Relaxed surfaces of Cu4SiP8 (I41/a)

Miller indices refer to the conventional cell with roughly a = 12.2 Å, c = 5.7 Å. A slab's termination, or an adsorbate's site, needn't be the most stable one. Unless it was free, the lattice is the bulk crystal's, which may come from another functional.

A (100) slab (16 Cu, 32 P and 4 Si atoms), relaxed in r2SCAN+rVV10:
52
Lattice="5.6906 0 0 0 12.132 0 0 0 25.7384" pbc="T T F"
P 5.57 4.965 7.447
P 0.12 11.031 7.447
P 0.723 0.909 7.557
P 4.968 6.975 7.557
Cu 3.726 3.7 7.89
Cu 1.965 9.766 7.89
P 1.775 4.593 8.601
P 3.916 10.659 8.601
P 4.82 1.892 8.659
P 0.871 7.958 8.659
Cu 4.236 5.719 9.445
Cu 1.454 11.785 9.445
Si 0.652 3.057 9.805
Si 5.039 9.123 9.805
Cu 3.799 0.377 9.984
Cu 1.892 6.443 9.984
P 2.101 1.662 10.856
P 3.59 7.728 10.856
P 4.964 4.189 11.174
P 0.727 10.255 11.174
P 0.629 5.804 11.73
P 5.062 11.87 11.73
Cu 3.214 3.192 12.241
Cu 2.477 9.258 12.241
P 0.828 1.208 12.563
P 4.862 7.274 12.563
P 2.017 4.858 13.175
P 3.673 10.924 13.175
Cu 5.322 2.874 13.497
Cu 0.368 8.94 13.497
P 2.216 0.262 14.009
P 3.474 6.328 14.009
P 3.572 1.877 14.564
P 2.119 7.943 14.564
P 0.745 4.404 14.882
P 4.946 10.47 14.882
Cu 4.737 5.689 15.755
Cu 0.953 11.755 15.755
Si 2.193 3.009 15.933
Si 3.497 9.075 15.933
Cu 4.3 0.347 16.294
Cu 1.391 6.413 16.294
P 1.07 1.473 17.137
P 3.716 4.174 17.079
P 4.62 7.539 17.137
P 1.975 10.24 17.079
Cu 4.81 2.366 17.848
Cu 0.88 8.432 17.848
P 2.123 5.157 18.182
P 3.568 11.223 18.182
P 2.965 1.101 18.292
P 2.725 7.167 18.292

A (100) slab with Cu4P16 beyond the crystal's formula (12 Cu, 32 P and 2 Si atoms), relaxed in r2SCAN+rVV10:
46
Lattice="5.6906 0 0 0 12.132 0 0 0 24.1284" pbc="T T F"
P 1.445 2.38 7.241
P 4.245 8.446 7.241
P 5.355 3.692 7.603
P 0.336 9.758 7.603
P 0.661 5.662 7.718
P 5.029 11.728 7.718
Cu 3.249 3.179 8.481
Cu 2.441 9.245 8.481
P 0.684 1.011 8.775
P 5.007 7.077 8.775
P 2.075 4.917 9.287
P 3.616 10.983 9.287
Cu 5.332 2.783 9.808
Cu 0.358 8.849 9.808
P 2.205 0.241 10.183
P 3.486 6.307 10.183
P 3.438 1.956 10.665
P 2.253 8.022 10.665
P 0.747 4.43 10.967
P 4.944 10.496 10.967
Cu 4.619 5.443 11.953
Cu 1.071 11.509 11.953
Si 2.082 3.033 12.064
Si 3.608 9.099 12.064
Cu 4.619 0.623 12.176
Cu 1.071 6.689 12.176
P 0.747 1.636 13.161
P 4.944 7.702 13.161
P 3.438 4.11 13.464
P 2.253 10.176 13.464
P 2.205 5.825 13.946
P 3.486 11.891 13.946
Cu 5.332 3.283 14.321
Cu 0.358 9.349 14.321
P 2.075 1.149 14.842
P 3.616 7.215 14.842
P 0.684 5.055 15.354
P 5.007 11.121 15.354
Cu 3.249 2.887 15.647
Cu 2.441 8.953 15.647
P 0.661 0.404 16.41
P 5.029 6.47 16.41
P 5.355 2.374 16.525
P 0.336 8.44 16.525
P 1.445 3.686 16.887
P 4.245 9.752 16.887

A (100) slab with Cu4P6Si beyond the crystal's formula (32 Cu, 62 P and 8 Si atoms), relaxed in r2SCAN+rVV10:
102
Lattice="5.6906 0 0 0 24.2639 0 0 0 25.7384" pbc="T T F"
P 5.538 5.12 7.425
P 0.698 0.874 7.499
P 4.947 7.139 7.468
P 5.635 16.986 7.524
P 0.118 23.117 7.468
P 4.998 18.991 7.608
Cu 3.727 3.781 7.798
Cu 1.771 10.222 7.938
Cu 3.787 15.676 7.918
Cu 1.955 21.846 7.922
P 0.054 11.856 8.212
P 4.786 1.92 8.543
P 1.765 4.687 8.51
P 0.869 8.223 8.499
P 4.968 13.885 8.641
P 3.913 22.746 8.609
P 1.858 16.631 8.668
P 0.883 20.018 8.702
P 3.826 10.802 8.756
Cu 4.206 5.831 9.346
Cu 1.443 23.915 9.421
Cu 4.25 17.718 9.468
Si 0.634 3.097 9.67
Cu 1.851 6.613 9.826
Si 5.023 9.22 9.788
Si 5.042 21.208 9.822
Cu 3.813 0.398 9.925
Cu 1.755 11.671 9.907
Si 0.748 15.054 9.851
Cu 1.939 18.507 10.027
Cu 3.927 12.669 10.232
P 2.051 1.664 10.743
P 3.593 7.778 10.773
P 3.592 19.831 10.9
P 4.939 4.239 11.022
P 2.137 13.768 11.055
P 4.988 16.217 11.169
P 0.72 22.374 11.175
P 0.679 10.188 11.338
P 0.602 5.863 11.563
P 5.058 24.012 11.686
P 0.646 17.84 11.757
P 5.13 11.873 11.892
Cu 3.184 3.235 12.03
Cu 2.514 9.255 12.292
Cu 2.488 21.396 12.261
Cu 3.291 15.298 12.357
P 0.803 1.25 12.488
P 4.848 7.288 12.482
P 4.886 19.345 12.581
P 0.861 13.324 12.762
P 1.984 4.874 12.977
P 3.65 23.117 13.157
P 3.688 10.91 13.256
P 2.042 16.948 13.25
Cu 5.245 2.9 13.381
Cu 0.331 8.943 13.446
Cu 0.358 21.066 13.478
Cu 5.352 14.963 13.708
P 3.406 6.325 13.846
P 2.2 0.358 13.982
P 3.478 18.45 14.053
P 2.243 12.335 14.176
P 2.167 8.01 14.4
P 3.547 1.981 14.569
P 2.125 20.088 14.563
P 0.708 4.43 14.684
P 3.597 13.959 14.717
P 4.944 22.631 14.838
P 4.943 10.42 14.966
P 0.794 16.534 14.995
Cu 4.609 5.529 15.507
Cu 0.907 23.954 15.711
Cu 1.09 6.527 15.832
Cu 4.723 17.8 15.814
Si 2.097 3.144 15.887
Cu 0.994 11.585 15.912
Si 3.494 21.254 15.916
Si 3.513 8.978 15.95
Si 2.212 15.101 16.068
Cu 4.285 0.48 16.27
Cu 1.402 18.547 16.318
Cu 4.33 12.367 16.393
P 4.71 7.396 16.982
P 1.962 22.444 17.036
P 0.987 1.567 17.07
P 3.568 4.313 17.098
P 4.623 19.715 17.129
P 1.977 9.975 17.24
P 1.08 13.511 17.229
P 3.749 16.278 17.195
P 2.792 6.342 17.526
Cu 4.749 2.522 17.82
Cu 1.074 7.976 17.8
Cu 0.89 20.616 17.817
Cu 4.809 14.417 17.94
P 3.538 23.47 18.13
P 2.901 1.212 18.214
P 2.147 17.324 18.24
P 3.589 11.059 18.271
P 2.998 13.078 18.313
P 2.727 19.344 18.27

A (100) slab with Cu4P6Si beyond the crystal's formula (16 Cu, 30 P and 4 Si atoms), relaxed in r2SCAN+rVV10:
50
Lattice="5.6906 0 0 0 12.132 0 0 0 25.7384" pbc="T T F"
P 0.738 0.957 7.515
P 0.111 11.075 7.508
Cu 1.93 9.71 7.82
Cu 3.952 4.082 7.964
P 0 5.791 8.229
P 4.833 2.081 8.536
P 0.758 7.869 8.491
P 3.864 10.663 8.576
P 1.89 4.689 8.761
Cu 1.486 11.787 9.379
Si 4.97 9.025 9.714
Si 0.675 3.114 9.809
Cu 3.812 0.481 9.869
Cu 3.915 5.595 9.863
Cu 1.718 6.633 10.142
P 2.099 1.675 10.813
P 3.588 7.706 10.926
P 0.729 10.21 11.014
P 5.017 4.12 11.332
P 5.074 11.836 11.6
P 0.567 5.821 11.849
Cu 2.432 9.283 12.142
Cu 3.167 3.19 12.311
P 0.824 1.162 12.501
P 4.849 7.299 12.675
P 3.687 10.899 13.064
P 2.022 4.904 13.238
Cu 5.369 2.876 13.428
Cu 0.413 8.915 13.597
P 2.278 0.245 13.889
P 3.462 6.362 14.139
P 3.519 1.946 14.406
P 2.116 7.987 14.724
P 4.948 10.492 14.812
P 0.746 4.391 14.926
Cu 1.127 11.565 15.597
Cu 4.621 0.471 15.875
Si 2.17 2.952 15.93
Cu 4.723 5.585 15.869
Si 3.566 9.172 16.025
Cu 1.359 6.411 16.359
P 0.956 1.376 16.977
P 3.703 3.985 17.203
P 4.671 7.535 17.162
P 2.087 10.329 17.248
P 2.845 0.275 17.509
Cu 4.584 1.984 17.774
Cu 0.915 8.488 17.918
P 2.107 5.109 18.223
P 2.734 7.122 18.23

A (100) slab with Cu4P4Si beyond the crystal's formula (32 Cu, 60 P and 8 Si atoms), relaxed in r2SCAN+rVV10:
100
Lattice="11.3811 0 0 0 12.132 0 0 0 25.7384" pbc="T T F"
P 0.179 4.868 7.218
P 0.218 11.104 7.472
P 0.819 1.005 7.681
P 10.691 6.74 7.653
Cu 9.637 3.892 7.935
Cu 1.915 9.71 7.886
P 5.827 5.852 8.068
Cu 2.749 2.338 8.222
Cu 8.174 9.179 8.174
P 4.94 1.874 8.294
P 6.331 7.995 8.311
P 5.608 11.933 8.297
P 10.527 1.957 8.674
P 1.891 4.468 8.654
P 7.617 4.61 8.689
P 0.861 7.87 8.676
P 3.791 10.686 8.679
P 9.697 10.693 8.662
Cu 4.044 5.185 9.367
Cu 1.661 11.753 9.493
Cu 9.569 5.696 9.637
Cu 7.401 11.383 9.602
Si 6.387 2.993 9.702
Si 4.948 9.048 9.751
Si 10.802 9.116 9.849
Si 0.619 3.095 9.91
Cu 7.316 6.658 9.931
Cu 9.535 0.423 10.003
Cu 3.93 0.56 9.993
Cu 1.959 6.406 10.006
P 7.819 1.637 10.826
P 9.283 7.744 10.836
P 2.095 1.695 10.926
P 3.491 7.77 10.904
P 4.989 4.029 11.171
P 6.326 10.098 11.225
P 0.8 10.268 11.2
P 10.623 4.224 11.254
P 0.613 5.824 11.748
P 6.224 5.764 11.667
P 5.099 11.836 11.731
P 10.799 11.86 11.746
Cu 8.2 9.27 12.177
Cu 3.186 3.217 12.319
Cu 8.873 3.159 12.265
Cu 2.48 9.283 12.361
P 6.552 1.164 12.532
P 4.822 7.233 12.534
P 0.854 1.177 12.645
P 10.541 7.293 12.581
P 7.682 4.889 13.093
P 1.984 4.902 13.207
P 9.376 10.905 13.158
P 3.714 10.965 13.204
Cu 5.35 2.849 13.419
Cu 6.056 8.915 13.377
Cu 11.043 2.907 13.473
Cu 0.336 8.928 13.562
P 7.923 0.242 13.991
P 9.118 6.338 13.992
P 3.437 6.362 14.007
P 2.312 0.302 14.072
P 9.294 1.842 14.485
P 7.736 7.929 14.538
P 2.21 8.1 14.514
P 3.547 2.037 14.567
P 6.441 4.371 14.813
P 5.045 10.428 14.835
P 0.717 4.429 14.913
P 10.634 10.454 14.902
Cu 4.605 5.506 15.745
Cu 10.382 5.643 15.735
Cu 6.577 11.792 15.732
Si 7.917 2.97 15.828
Cu 1.22 11.54 15.807
Si 9.115 9.082 15.889
Si 2.149 3.073 16.036
Si 3.588 9.15 15.987
Cu 10.348 0.37 16.102
Cu 1.135 6.815 16.137
Cu 6.874 6.445 16.245
Cu 4.492 0.881 16.372
P 0.918 1.456 17.049
P 6.645 1.598 17.084
P 9.39 4.109 17.064
P 4.745 7.512 17.059
P 10.22 7.505 17.077
P 7.675 10.328 17.063
P 3.596 4.192 17.444
P 2.927 6.265 17.441
P 2.205 10.203 17.428
Cu 5.787 3.728 17.517
Cu 0.362 9.019 17.564
P 2.709 0.214 17.671
Cu 10.28 2.174 17.803
Cu 6.621 8.488 17.852
P 7.717 5.061 18.057
P 9.226 11.458 18.085
P 8.318 7.094 18.266
P 8.357 1.198 18.52

A (100) slab with Cu4P4Si beyond the crystal's formula (32 Cu, 60 P and 8 Si atoms, net moment 3.5 μB), relaxed in r2SCAN+rVV10:
100
Lattice="11.3811 0 0 0 12.132 0 0 0 25.7384" pbc="T T F"
P 0.177 4.871 7.223
P 0.241 11.11 7.482
P 10.703 6.752 7.642
P 0.832 1.011 7.683
Cu 9.637 3.885 7.931
Cu 1.938 9.709 7.879
P 5.842 5.878 8.137
Cu 8.176 9.221 8.137
Cu 2.765 2.347 8.213
P 5.632 11.913 8.202
P 4.956 1.864 8.281
P 6.367 8.004 8.359
P 10.532 1.956 8.674
P 1.893 4.47 8.653
P 7.619 4.609 8.685
P 0.873 7.875 8.671
P 3.804 10.69 8.679
P 9.712 10.704 8.654
Cu 4.034 5.179 9.375
Cu 1.669 11.761 9.493
Cu 9.588 5.696 9.623
Cu 7.389 11.396 9.584
Si 6.374 2.98 9.694
Si 4.939 9.06 9.764
Si 10.811 9.121 9.84
Si 0.621 3.097 9.91
Cu 9.536 0.423 10.004
Cu 3.929 0.573 9.981
Cu 1.956 6.41 10.013
Cu 7.341 6.65 9.972
P 7.819 1.638 10.82
P 9.293 7.749 10.833
P 2.09 1.694 10.918
P 3.496 7.765 10.915
P 4.992 4.026 11.17
P 6.329 10.105 11.221
P 0.81 10.274 11.189
P 10.622 4.224 11.251
P 6.225 5.756 11.689
P 5.098 11.845 11.715
P 10.803 11.86 11.746
P 0.612 5.823 11.751
Cu 8.206 9.281 12.161
Cu 3.184 3.215 12.316
Cu 8.876 3.154 12.262
Cu 2.472 9.277 12.366
P 6.554 1.165 12.528
P 4.824 7.228 12.55
P 0.849 1.188 12.638
P 10.538 7.292 12.581
P 7.687 4.878 13.101
P 1.982 4.901 13.211
P 9.379 10.906 13.157
P 3.712 10.97 13.188
Cu 5.351 2.851 13.422
Cu 6.064 8.921 13.373
Cu 11.041 2.912 13.477
Cu 0.33 8.917 13.578
P 7.924 0.243 13.987
P 2.311 0.31 14.05
P 9.114 6.338 13.992
P 3.437 6.353 14.023
P 9.295 1.842 14.488
P 7.726 7.924 14.549
P 2.207 8.093 14.517
P 3.544 2.04 14.569
P 6.446 4.372 14.82
P 5.039 10.433 14.824
P 0.717 4.428 14.919
P 10.624 10.449 14.905
Cu 10.381 5.643 15.735
Cu 6.579 11.788 15.725
Si 7.915 2.969 15.829
Cu 4.606 5.493 15.757
Cu 1.194 11.548 15.767
Si 9.106 9.077 15.898
Si 2.162 3.086 16.045
Si 3.597 9.138 15.975
Cu 10.329 0.37 16.115
Cu 6.866 6.437 16.245
Cu 1.147 6.802 16.154
Cu 4.501 0.887 16.363
P 0.917 1.457 17.054
P 6.643 1.595 17.086
P 9.385 4.11 17.064
P 4.732 7.508 17.059
P 10.205 7.494 17.084
P 7.663 10.323 17.067
P 2.169 10.194 17.38
Cu 5.77 3.719 17.526
P 3.58 4.202 17.458
P 2.904 6.285 17.536
P 2.694 0.188 17.601
Cu 0.36 8.977 17.602
Cu 10.28 2.181 17.807
Cu 6.598 8.489 17.859
P 7.704 5.055 18.055
P 9.214 11.446 18.096
P 8.295 7.088 18.256
P 8.359 1.195 18.515

A (100) slab with Cu4P6Si beyond the crystal's formula (32 Cu, 62 P and 8 Si atoms, net moment 1.6 μB), relaxed in r2SCAN+rVV10:
102
Lattice="11.3811 0 0 0 12.132 0 0 0 25.7384" pbc="T T F"
P 0.114 11.08 7.42
P 5.522 4.962 7.496
P 11.251 4.987 7.457
P 4.893 6.97 7.529
P 10.654 6.999 7.548
P 0.75 0.933 7.597
Cu 3.67 3.642 7.851
Cu 9.417 3.714 7.885
Cu 1.922 9.803 7.861
Cu 7.905 9.599 7.995
P 5.593 11.986 8.166
P 4.826 1.857 8.569
P 1.767 4.606 8.608
P 7.459 4.599 8.58
P 0.878 7.983 8.638
P 6.487 8.038 8.584
P 10.522 1.913 8.67
P 3.799 10.723 8.682
P 9.65 10.73 8.657
Cu 4.207 5.689 9.426
Cu 9.911 5.748 9.438
Cu 1.625 11.786 9.456
Cu 7.302 11.558 9.647
Si 6.389 2.969 9.735
Si 0.649 3.074 9.827
Si 5.001 9.181 9.795
Si 10.769 9.153 9.821
Cu 7.541 6.504 9.919
Cu 9.535 0.422 10.031
Cu 1.888 6.464 9.973
Cu 3.879 0.474 10.11
P 3.578 7.747 10.832
P 9.298 7.734 10.816
P 7.814 1.636 10.866
P 2.087 1.676 10.886
P 4.974 4.129 11.099
P 10.636 4.213 11.164
P 0.78 10.284 11.17
P 6.355 10.171 11.294
P 0.618 5.815 11.722
P 6.309 5.774 11.663
P 5.092 11.858 11.809
P 10.793 11.869 11.758
Cu 3.224 3.212 12.222
Cu 8.909 3.188 12.216
Cu 8.222 9.261 12.212
Cu 2.463 9.249 12.319
P 4.865 7.254 12.517
P 0.832 1.214 12.607
P 6.538 1.21 12.582
P 10.532 7.28 12.556
P 7.704 4.852 13.131
P 1.998 4.856 13.156
P 3.67 10.944 13.222
P 9.385 10.918 13.183
Cu 6.073 8.949 13.42
Cu 5.312 2.854 13.517
Cu 11.008 2.878 13.523
Cu 0.314 8.937 13.526
P 3.444 6.34 13.929
P 7.918 0.251 14.017
P 9.124 6.329 13.98
P 2.227 0.292 14.075
P 2.181 8.027 14.444
P 3.562 1.937 14.64
P 9.281 1.853 14.574
P 7.756 7.914 14.569
P 0.722 4.43 14.872
P 6.448 4.39 14.853
P 4.957 10.451 14.906
P 10.619 10.464 14.922
Cu 4.656 5.592 15.629
Cu 10.382 5.644 15.707
Cu 0.995 11.694 15.82
Cu 6.648 11.734 15.765
Si 7.887 2.992 15.912
Si 3.535 9.017 15.943
Si 9.148 9.045 15.918
Si 2.147 3.097 16.003
Cu 1.234 6.64 16.091
Cu 10.006 0.318 16.3
Cu 4.329 0.377 16.313
Cu 6.91 6.412 16.282
P 6.769 1.46 17.131
P 9.395 4.153 17.068
P 4.736 7.475 17.056
P 10.267 7.468 17.081
P 7.658 10.215 17.101
P 1.077 1.467 17.158
P 3.71 4.209 17.17
P 2.049 10.16 17.155
P 2.942 6.212 17.572
Cu 0.631 8.599 17.743
Cu 4.866 2.424 17.888
Cu 10.499 2.352 17.854
Cu 6.614 8.394 17.877
P 7.786 5.133 18.142
P 3.014 1.104 18.243
P 3.643 11.228 18.209
P 9.263 11.198 18.19
P 8.666 1.079 18.281
P 8.422 7.118 18.318

A (100) slab with Cu4P2Si beyond the crystal's formula (32 Cu, 58 P and 8 Si atoms), relaxed in r2SCAN+rVV10:
98
Lattice="11.3811 0 0 0 12.132 0 0 0 25.7384" pbc="T T F"
P 0.287 11.172 7.491
P 0.861 1.089 7.664
Cu 1.976 9.702 7.822
Cu 9.72 4.114 7.933
Cu 2.74 2.444 8.074
Cu 8.102 9.453 8.059
P 5.631 11.96 8.053
P 0.068 5.758 8.163
P 4.93 1.933 8.251
P 5.831 5.989 8.465
P 0.821 7.849 8.459
P 6.469 8.063 8.465
P 10.553 2.117 8.596
P 3.824 10.709 8.646
P 9.738 10.776 8.618
P 1.936 4.576 8.747
P 7.616 4.689 8.692
Cu 1.683 11.76 9.444
Cu 7.318 11.565 9.578
Si 6.326 3.027 9.675
Cu 3.902 5.482 9.678
Si 10.778 9.05 9.714
Cu 9.665 5.625 9.817
Si 4.948 9.124 9.773
Cu 9.558 0.523 9.929
Cu 3.954 0.586 9.916
Si 0.665 3.146 9.917
Cu 1.748 6.63 10.149
Cu 7.409 6.659 10.089
P 7.787 1.671 10.765
P 2.105 1.677 10.864
P 3.586 7.708 10.893
P 9.305 7.734 10.857
P 0.811 10.217 11.071
P 5 4.085 11.207
P 6.356 10.148 11.218
P 10.67 4.149 11.375
P 10.821 11.83 11.644
P 5.087 11.862 11.678
P 6.254 5.784 11.794
P 0.572 5.815 11.856
Cu 8.217 9.294 12.128
Cu 3.187 3.192 12.306
Cu 8.84 3.158 12.291
Cu 2.431 9.211 12.316
P 6.535 1.197 12.495
P 0.837 1.169 12.556
P 4.849 7.268 12.62
P 10.504 7.291 12.648
P 3.686 10.93 13.119
P 9.413 10.907 13.09
P 2.001 4.869 13.244
P 7.699 4.897 13.183
Cu 5.349 2.874 13.432
Cu 11.077 2.908 13.448
Cu 6.104 8.987 13.422
Cu 0.318 8.904 13.611
P 2.282 0.282 13.944
P 7.964 0.251 13.882
P 3.449 6.336 14.06
P 9.095 6.368 14.094
P 9.247 1.917 14.364
P 3.536 1.981 14.531
P 2.18 8.05 14.521
P 7.725 7.981 14.667
P 4.95 10.49 14.846
P 6.431 4.389 14.875
P 10.612 10.464 14.882
P 0.749 4.395 14.973
Cu 1.127 11.539 15.649
Cu 6.788 11.568 15.59
Si 7.871 2.92 15.821
Cu 4.582 5.48 15.822
Cu 10.359 5.543 15.81
Cu 10.252 0.441 15.922
Si 3.588 9.074 15.966
Si 9.139 9.148 16.025
Cu 4.634 0.584 16.061
Si 2.21 3.039 16.063
Cu 1.218 6.633 16.161
Cu 6.853 6.438 16.294
P 0.92 1.377 17.046
P 6.599 1.49 16.992
P 9.364 3.949 17.142
P 10.179 7.422 17.121
P 4.712 7.489 17.093
P 2.704 0.077 17.273
P 2.067 10.135 17.274
P 7.715 10.349 17.28
P 3.606 4.133 17.487
P 8.467 0.308 17.575
Cu 5.796 3.622 17.665
P 2.905 6.237 17.685
Cu 0.434 8.745 17.679
Cu 10.197 1.952 17.805
Cu 6.56 8.496 17.916
P 7.675 4.977 18.075
P 8.249 7.026 18.248

A (100) slab with Cu4P2Si beyond the crystal's formula (32 Cu, 58 P and 8 Si atoms, net moment 2.5 μB), relaxed in r2SCAN+rVV10:
98
Lattice="11.3811 0 0 0 12.132 0 0 0 25.7384" pbc="T T F"
P 0.254 11.169 7.478
P 0.851 1.08 7.681
Cu 1.939 9.698 7.817
Cu 9.7 4.107 7.933
Cu 2.705 2.473 8.047
Cu 8.125 9.392 8.084
P 0.041 5.751 8.17
P 5.591 11.997 8.191
P 4.88 1.943 8.3
P 5.8 5.965 8.336
P 6.439 8.051 8.423
P 0.796 7.844 8.467
P 10.55 2.119 8.602
P 3.799 10.698 8.644
P 9.717 10.769 8.632
P 1.924 4.586 8.742
P 7.607 4.678 8.673
Cu 1.665 11.738 9.446
Cu 3.915 5.484 9.64
Cu 7.363 11.525 9.585
Si 6.341 3.046 9.68
Si 10.755 9.042 9.731
Cu 9.643 5.612 9.828
Si 4.965 9.115 9.758
Cu 9.557 0.532 9.938
Si 0.666 3.145 9.919
Cu 3.931 0.557 9.962
Cu 7.387 6.642 10.029
Cu 1.756 6.622 10.139
P 7.785 1.676 10.775
P 2.103 1.676 10.88
P 3.578 7.723 10.873
P 9.285 7.721 10.864
P 0.79 10.204 11.093
P 4.987 4.087 11.196
P 6.362 10.146 11.214
P 10.674 4.148 11.381
P 5.088 11.846 11.711
P 10.815 11.833 11.654
P 6.246 5.787 11.756
P 0.577 5.818 11.851
Cu 8.201 9.262 12.174
Cu 3.187 3.189 12.313
Cu 8.837 3.164 12.295
Cu 2.454 9.229 12.302
P 6.533 1.195 12.501
P 0.846 1.157 12.575
P 4.846 7.269 12.59
P 10.512 7.295 12.644
P 3.69 10.929 13.149
P 9.405 10.903 13.094
P 2.003 4.871 13.237
P 7.689 4.909 13.164
Cu 5.349 2.877 13.425
Cu 11.08 2.902 13.443
Cu 6.082 8.969 13.437
Cu 0.335 8.936 13.565
P 7.959 0.248 13.888
P 2.289 0.279 13.983
P 3.448 6.352 14.027
P 9.102 6.365 14.084
P 9.243 1.918 14.358
P 3.549 1.979 14.542
P 2.174 8.052 14.524
P 7.746 7.994 14.646
P 6.433 4.39 14.859
P 4.958 10.474 14.866
P 10.632 10.477 14.874
P 0.751 4.39 14.964
Cu 6.78 11.576 15.6
Cu 1.148 11.556 15.71
Si 7.869 2.921 15.82
Cu 4.605 5.509 15.776
Cu 10.36 5.534 15.8
Cu 10.274 0.454 15.911
Si 3.571 9.083 15.98
Si 9.162 9.156 16.007
Cu 4.621 0.582 16.098
Si 2.195 3.02 16.058
Cu 1.173 6.673 16.153
Cu 6.87 6.46 16.292
P 6.612 1.48 16.996
P 0.928 1.388 17.065
P 9.367 3.947 17.136
P 10.2 7.429 17.107
P 4.737 7.5 17.094
P 2.097 10.147 17.315
P 7.74 10.354 17.272
P 2.736 0.101 17.402
P 3.656 4.123 17.438
P 2.945 6.201 17.547
P 8.494 0.315 17.568
Cu 5.831 3.593 17.691
Cu 0.411 8.806 17.655
Cu 10.217 1.959 17.806
Cu 6.597 8.5 17.922
P 7.685 4.986 18.058
P 8.282 7.029 18.26

A (100) slab with Cu4P2Si beyond the crystal's formula (32 Cu, 58 P and 8 Si atoms), relaxed in r2SCAN+rVV10:
98
Lattice="5.6906 0 0 0 24.2639 0 0 0 25.7384" pbc="T T F"
P 0.776 0.979 7.545
P 0.165 23.226 7.541
Cu 3.946 4.072 7.945
Cu 1.997 21.9 7.866
Cu 3.428 15.521 8.01
Cu 2.259 9.311 8.05
P 5.674 5.807 8.202
P 5.608 11.995 8.21
P 0.57 7.956 8.289
P 0.073 18.072 8.257
P 4.984 14.078 8.425
P 4.845 2.087 8.529
P 0.86 20.082 8.571
P 3.924 22.825 8.606
P 1.885 4.701 8.718
P 3.799 10.705 8.721
P 1.858 16.797 8.775
Cu 1.489 23.947 9.44
Cu 1.744 11.47 9.544
Cu 3.961 17.564 9.631
Si 0.669 3.144 9.8
Cu 3.859 5.617 9.815
Si 4.99 9.07 9.758
Si 0.702 15.15 9.811
Si 4.998 21.186 9.76
Cu 3.841 0.506 9.899
Cu 1.622 6.701 9.978
Cu 3.965 12.674 9.986
Cu 1.773 18.698 10.137
P 2.09 1.695 10.808
P 3.544 7.723 10.85
P 2.164 13.784 10.854
P 3.571 19.85 10.909
P 0.731 22.354 11.102
P 0.726 10.124 11.182
P 4.99 4.143 11.301
P 4.986 16.193 11.259
P 5.088 24.004 11.647
P 5.139 11.809 11.713
P 0.546 5.858 11.768
P 0.557 17.876 11.815
Cu 2.471 21.421 12.215
Cu 3.142 3.221 12.293
Cu 2.495 9.221 12.285
Cu 3.196 15.28 12.34
P 0.835 1.215 12.518
P 4.798 7.307 12.602
P 0.886 13.268 12.553
P 4.843 19.377 12.621
P 3.738 10.891 13.136
P 3.693 23.085 13.117
P 1.959 4.93 13.185
P 2.011 16.983 13.22
Cu 5.34 2.918 13.399
Cu 5.394 14.977 13.445
Cu 0.351 8.977 13.454
Cu 0.374 21.041 13.523
P 2.288 0.322 13.923
P 3.397 6.389 14.026
P 2.299 12.34 13.97
P 3.448 18.458 14.092
P 3.546 14.055 14.437
P 3.55 2.005 14.479
P 2.119 8.074 14.556
P 2.114 20.108 14.637
P 4.965 22.611 14.83
P 0.681 4.414 14.884
P 4.992 10.475 14.888
P 0.755 16.503 14.93
Cu 1.072 23.764 15.601
Cu 4.571 5.524 15.752
Cu 1.224 11.497 15.76
Cu 4.695 17.692 15.839
Si 2.143 3.048 15.927
Cu 4.677 12.581 15.923
Si 2.176 15.054 15.938
Si 3.546 9.128 15.981
Si 3.538 21.276 15.978
Cu 4.574 0.634 16.107
Cu 1.101 6.727 16.194
Cu 1.357 18.515 16.298
P 0.988 1.401 16.963
P 4.736 7.493 17.017
P 0.96 13.497 17.02
P 4.612 19.637 17.133
P 3.691 16.111 17.21
P 1.986 22.38 17.168
P 3.551 4.12 17.314
P 2.275 10.242 17.45
P 2.772 0.126 17.481
P 2.928 6.203 17.529
P 2.862 12.391 17.536
Cu 5.108 2.677 17.728
Cu 0.586 8.887 17.688
Cu 4.589 14.126 17.793
Cu 0.849 20.562 17.872
P 2.069 17.219 18.193
P 2.68 19.236 18.198
